Relaxed structures: P63/mmc NiAs(10-10) on P63mc AlN(11-20)

3 cells of NiAs(10-10) on 2 of AlN(11-20), with [0001] along [0001]; the film is strained by −0.3% and −0.5% in the plane and +0.5% along its normal. The learned potential PET-MAD placed the film on the substrate, for up to three pairs of terminations. DFT then relaxed up to 6 Å on each side of the interface, with the rest of the substrate held and the rest of the film rigid, and the same atoms of each slab alone.

The interface (48 Al, 24 As, 48 N and 24 Ni atoms), relaxed in r2SCAN+rVV10:
144
Lattice="4.9718 0 0 0 10.7442 0 0 0 43.2" pbc="T T F"
N 3.107 0.896 6.662
N 0.623 4.478 6.663
N 3.107 6.269 6.662
N 0.623 9.85 6.663
Al 4.869 0.734 6.833
Al 2.385 4.64 6.83
Al 4.869 6.106 6.833
Al 2.385 10.012 6.83
Al 2.488 1.804 8.145
Al 0.001 3.568 8.144
Al 2.488 7.176 8.145
Al 0.001 8.94 8.144
N 0.591 1.79 8.182
N 3.077 3.582 8.181
N 0.591 7.162 8.182
N 3.077 8.954 8.181
N 3.063 0.905 9.738
N 0.577 4.468 9.737
N 3.063 6.277 9.738
N 0.577 9.84 9.737
Al 4.963 0.891 9.757
Al 2.478 4.482 9.756
Al 4.963 6.263 9.757
Al 2.478 9.854 9.756
N 0.582 1.79 11.29
Al 2.478 1.794 11.292
N 3.068 3.582 11.29
Al 4.963 3.579 11.292
N 0.582 7.162 11.29
Al 2.478 7.166 11.292
N 3.068 8.954 11.29
Al 4.963 8.951 11.292
N 3.066 0.895 12.839
Al 4.963 0.895 12.839
N 0.58 4.477 12.839
Al 2.478 4.477 12.839
N 3.066 6.267 12.839
Al 4.963 6.267 12.839
N 0.58 9.849 12.839
Al 2.478 9.849 12.839
N 0.58 1.791 14.39
Al 2.478 1.791 14.39
N 3.066 3.581 14.39
Al 4.963 3.581 14.39
N 0.58 7.163 14.39
Al 2.478 7.163 14.39
N 3.066 8.954 14.39
Al 4.963 8.954 14.39
N 3.066 0.895 15.94
Al 4.963 0.895 15.94
N 0.58 4.477 15.94
Al 2.478 4.477 15.94
N 3.066 6.267 15.94
Al 4.963 6.267 15.94
N 0.58 9.849 15.94
Al 2.478 9.849 15.94
N 0.58 1.791 17.491
Al 2.478 1.791 17.491
N 3.066 3.581 17.491
Al 4.963 3.581 17.491
N 0.58 7.163 17.491
Al 2.478 7.163 17.491
N 3.066 8.954 17.491
Al 4.963 8.954 17.491
N 0.578 4.469 19.048
N 3.067 6.26 19.032
Al 4.962 6.261 19.026
N 0.582 9.856 19.042
Al 2.478 9.855 19.041
N 3.067 0.903 19.055
Al 4.967 0.902 19.054
Al 2.477 4.467 19.054
N 0.584 1.784 20.621
Al 2.482 1.796 20.618
N 3.063 3.582 20.614
Al 4.96 3.575 20.607
N 0.583 7.176 20.552
Al 2.474 7.164 20.566
N 3.067 8.956 20.591
Al 4.966 8.964 20.594
N 0.583 4.501 22.134
N 3.081 6.248 22.103
Al 4.957 6.259 22.07
Al 2.483 9.86 22.14
Al 0.001 0.898 22.191
N 3.087 0.883 22.175
Al 2.471 4.462 22.201
N 0.59 9.858 22.157
N 0.596 7.176 23.541
N 0.631 1.923 23.643
Al 2.502 7.192 23.577
Al 2.54 1.801 23.712
N 3.091 3.561 23.696
Al 4.915 3.693 23.696
Al 0.013 8.934 23.718
N 3.117 8.937 23.653
As 1.121 5.992 25.154
As 1.911 9.478 25.227
As 0.734 2.012 25.589
Ni 2.849 3.37 25.773
Ni 2.516 0.712 26.082
Ni 0.22 4.171 26.219
Ni 2.425 7.484 26.414
Ni 4.887 0.279 26.816
Ni 4.882 6.893 26.853
As 3.297 5.349 27.229
As 3.99 8.987 27.371
As 3.575 2.094 27.535
As 1.546 0.261 28.419
As 1.102 3.859 28.431
As 1.304 7.416 28.544
Ni 0.011 1.926 29.421
Ni 2.599 9.162 29.419
Ni 2.463 5.511 29.506
Ni 4.942 5.657 29.46
Ni 2.463 2.166 29.568
Ni 0.091 9.251 29.565
As 3.771 0.252 30.541
As 3.771 3.834 30.541
As 3.771 7.415 30.541
As 1.284 2.043 31.572
As 1.284 5.624 31.572
As 1.284 9.206 31.572
Ni 0.047 0.255 32.609
Ni 2.521 0.251 32.608
Ni 0.047 3.836 32.609
Ni 2.521 3.832 32.608
Ni 0.047 7.417 32.609
Ni 2.521 7.414 32.608
As 3.77 2.043 33.587
As 3.77 5.624 33.587
As 3.77 9.206 33.587
As 1.283 0.251 34.77
As 1.283 3.833 34.77
As 1.283 7.414 34.77
Ni 0.002 2.046 35.582
Ni 2.563 2.04 35.582
Ni 0.002 5.627 35.582
Ni 2.563 5.621 35.582
Ni 0.002 9.208 35.582
Ni 2.563 9.203 35.582
As 3.769 0.252 36.645
As 3.769 3.834 36.645
As 3.769 7.415 36.645

The strained slab of P63/mmc NiAs(10-10) alone (24 As and 24 Ni atoms), relaxed in r2SCAN+rVV10:
48
Lattice="4.9718 0 0 0 10.7442 0 0 0 25.6" pbc="T T F"
As 1.152 2.228 7.193
As 1.448 5.79 7.204
As 1.421 9.403 7.207
Ni 0.141 0.339 8.275
Ni 2.553 0.568 8.254
Ni 2.55 3.878 8.254
Ni 0.139 4.125 8.274
Ni 0.105 7.579 8.252
Ni 2.521 7.608 8.282
As 3.971 2.228 9.092
As 3.738 5.796 9.08
As 3.763 9.396 9.078
As 1.384 0.432 10.27
As 1.374 4.018 10.269
As 1.253 7.598 10.27
Ni 0.112 2.222 11.271
Ni 2.606 2.228 11.26
Ni 0.08 5.772 11.263
Ni 2.576 5.843 11.259
Ni 2.579 9.349 11.257
Ni 0.083 9.425 11.264
As 3.826 0.435 12.291
As 3.826 4.016 12.291
As 3.826 7.597 12.291
As 1.34 2.225 13.323
As 1.34 5.807 13.323
As 1.34 9.388 13.323
Ni 0.103 0.437 14.36
Ni 2.577 0.433 14.359
Ni 0.103 4.018 14.36
Ni 2.577 4.015 14.359
Ni 0.103 7.6 14.36
Ni 2.577 7.596 14.359
As 3.825 2.225 15.338
As 3.825 5.807 15.338
As 3.825 9.388 15.338
As 1.338 0.434 16.521
As 1.338 4.015 16.521
As 1.338 7.596 16.521
Ni 0.057 2.228 17.333
Ni 2.619 2.222 17.333
Ni 0.057 5.809 17.333
Ni 2.619 5.804 17.333
Ni 0.057 9.39 17.333
Ni 2.619 9.385 17.333
As 3.824 0.435 18.395
As 3.824 4.016 18.395
As 3.824 7.597 18.395
